Relaxed point defects in ZnBeO2 (Pna21)

Each is one defect in a periodic cell, named by the atoms that it adds and removes. Nearby atoms may have rearranged, and its site needn't be the most stable one. Unless it was free, the lattice is the bulk crystal's, which may come from another functional.

Be in place of one O atom (Be33O63Zn32, charge +3, atomic moments summing to 0.6 μB), loosely relaxed in r2SCAN:
128
Lattice="0 5.9659 -9.5635 0 -5.9659 -9.5635 -10.0908 5.9659 0" pbc="T T T"
O -9.832 6.53 -17.495
O -7.017 4.941 -17.179
Zn -5.378 2.372 -16.878
Zn -2.837 0.776 -16.771
Be -0.35 -0.754 -16.745
Be -7.969 3.658 -16.702
O -0.269 -0.586 -15.117
O -7.853 3.515 -15.077
O -2.8 3.558 -15.129
O -5.335 5.38 -15.106
O -5.645 2.027 -14.868
O -0.569 2.06 -14.858
O -3.107 0.898 -14.817
O -8.129 6.868 -14.797
Zn -2.07 -0.743 -14.369
Be -2.186 2.234 -14.388
Zn -9.675 3.714 -14.358
Zn -4.601 3.717 -14.372
Zn -7.14 5.205 -14.352
Be -9.745 6.697 -14.385
Be -4.673 0.75 -14.338
Be -7.26 2.269 -14.242
O -2.292 2.4 -12.757
O -4.819 0.556 -12.737
O -7.305 2.425 -12.657
O -9.86 6.526 -12.728
O -4.803 6.527 -12.712
O -1.995 -0.922 -12.409
O -9.562 3.884 -12.403
O -4.509 3.883 -12.413
O -1.979 5.036 -12.403
O -7.038 5.049 -12.347
Zn -0.479 -3.734 -11.989
Be -2.889 -2.249 -11.978
Be -0.394 -0.777 -11.988
Zn -2.991 0.733 -11.987
Zn -5.495 2.234 -11.956
Zn -0.486 2.251 -12.035
Be -7.977 3.714 -11.951
Be -2.892 3.716 -11.984
Be -5.399 5.208 -11.976
Zn -8.065 6.685 -12.008
Be -5.412 -0.747 -11.927
Zn -8.064 0.749 -11.936
O -2.783 -2.432 -10.347
O -5.317 -0.563 -10.311
O -0.306 -0.626 -10.331
O -7.919 3.503 -10.311
O -2.784 3.542 -10.345
O -5.271 5.38 -10.318
O -0.257 5.367 -10.328
O -7.854 9.451 -10.271
O -0.6 2.047 -10.066
O -0.582 -3.947 -10.025
O -8.129 0.891 -9.962
O -3.118 0.92 -10.011
O -5.638 2.075 -9.99
O -3.092 6.872 -9.99
O -5.615 8.015 -9.956
O -8.172 6.817 -9.911
Zn -4.58 -2.23 -9.65
Zn -7.065 5.102 -9.746
Be -9.909 6.691 -9.681
Be -2.174 -3.74 -9.591
Zn -7.135 -0.766 -9.588
Zn -2.14 -0.742 -9.622
Be -9.739 0.714 -9.568
Be -4.721 0.751 -9.569
Be -7.242 2.218 -9.568
Be -2.187 2.227 -9.595
Zn -4.571 3.676 -9.617
Zn -2.069 5.215 -9.611
Be -4.668 6.694 -9.574
Be -7.196 8.177 -9.586
Zn -9.685 9.66 -9.587
Zn -9.718 3.658 -9.55
Be -8.298 6.643 -8.261
O -9.835 6.553 -7.991
O -2.247 -3.514 -7.949
O -4.842 0.577 -7.932
O -2.237 2.389 -7.947
O -7.328 2.478 -7.917
O -4.762 6.527 -7.892
O -7.405 8.088 -7.866
O -7.503 5.243 -7.758
O -4.447 -2.004 -7.665
O -1.97 -0.859 -7.628
O -4.453 3.858 -7.629
O -1.961 5.034 -7.627
O -9.524 9.84 -7.619
Zn -0.398 -3.659 -7.28
Be -2.854 -2.203 -7.186
Be -5.428 -0.746 -7.18
Zn -8.017 0.687 -7.211
Zn -3.047 0.771 -7.197
Zn -5.509 2.223 -7.176
Zn -0.447 2.275 -7.166
Be -2.82 3.692 -7.188
Be -0.545 -0.455 -7.116
Be -7.743 3.773 -7.142
Be -4.959 5.198 -7.107
Zn -6.881 6.621 -6.485
O -0.258 -0.572 -5.585
O -2.789 3.545 -5.552
O -7.838 3.569 -5.579
O -5.373 5.377 -5.583
O -3.101 0.903 -5.232
O -0.558 2.038 -5.227
O -5.623 2.065 -5.219
O -8.092 6.828 -5.036
Zn -2.098 -0.744 -4.791
Be -4.705 0.725 -4.784
Be -7.224 2.196 -4.79
Be -2.173 2.214 -4.789
Zn -9.692 3.696 -4.825
Zn -4.568 3.658 -4.756
Be -9.726 6.702 -4.766
Zn -7.194 5.075 -4.566
O -2.289 2.399 -3.165
O -7.332 2.396 -3.141
O -9.859 6.519 -3.144
O -9.536 3.887 -2.857
O -4.518 3.891 -2.817
O -7.034 5.023 -2.697
Be -0.372 -0.76 -2.4
Zn -2.984 0.726 -2.412
Zn -5.512 2.225 -2.406
Be -7.96 3.685 -2.341
